Computed properties of CaCuPH (P63mc)

This crystal was modelled from CaZnPH (P63mc; itself a constructed crystal) by replacing Zn by Mg, then replacing Mg by Cu.

r2SCAN: meta-GGA DFT (VASP), gave the structure
PBEsol: plane-wave DFT (VASP), relaxed for itself
RPA@r2SCAN: random-phase approximation (VASP), at the r2SCAN geometry
MACE-MPA-0: machine-learned potential, relaxed for itself

Computing times, on virtual CPUs of a shared Intel Xeon server
Method | k-points | One run
r2SCAN (VASP) | 10×10×4 | not given
r2SCAN (GPAW) | 10×10×4 | 6 min on 2 CPUs
PBEsol (VASP) | 10×10×4 | not given
MS0 (VASP) | 10×10×4 | not given
HSE06 (VASP) | 5×5×2 | not given
RPA@r2SCAN (VASP) | n/a | not given
MACE-MPA-0 | n/a | under 1 s on 1 CPU
One run is the wall time to compute the 8-atom cell from scratch, at fixed geometry with those k-points, plus any analysis of its bands, orbitals and charges, which differs between methods. The RPA's time for a cell covers about twenty starts of its program, on the primitive cell and several k-meshes, which count as one run.

The formation energy's elemental references include orthorhombic P. The RPA's numerical error is about 5 meV per atom in a crystal with a clear gap and 15 in one without, or at times three times that, so it doesn't resolve smaller differences. The density of states is a broadened average over interpolated bands, and can be 20% or more from the value at the Fermi level itself.

Method | Formation energy (eV/atom) | Volume per atom (Å³) | Bulk modulus (GPa) | Density of states at E_F (states/eV per atom)
r2SCAN | −0.606 | 15.62 | n/a | 0.40
PBEsol | −0.552 | 15.19 | n/a | 0.41
RPA@r2SCAN | −0.507 | n/a | n/a | n/a
MACE-MPA-0 | −0.570 | 15.75 | 67 | n/a

It has no band gap in r2SCAN, and the states at the Fermi level are mainly Cu d and P p.

At 0 K, MACE-MPA-0 finds no imaginary vibration in a supercell of 32 atoms.

The crystal is hexagonal (P63mc). Its primitive cell in extended XYZ format, in Å:
8
Lattice="3.8335 0 0 -1.9168 3.3199 0 0 0 9.8182" pbc="T T T"
H 0 0 0.751
H 0 0 5.66
P 0 2.213 3.031
P 1.917 1.107 7.94
Ca 0 2.213 0.021
Ca 1.917 1.107 4.931
Cu 0 0 2.389
Cu 0 0 7.298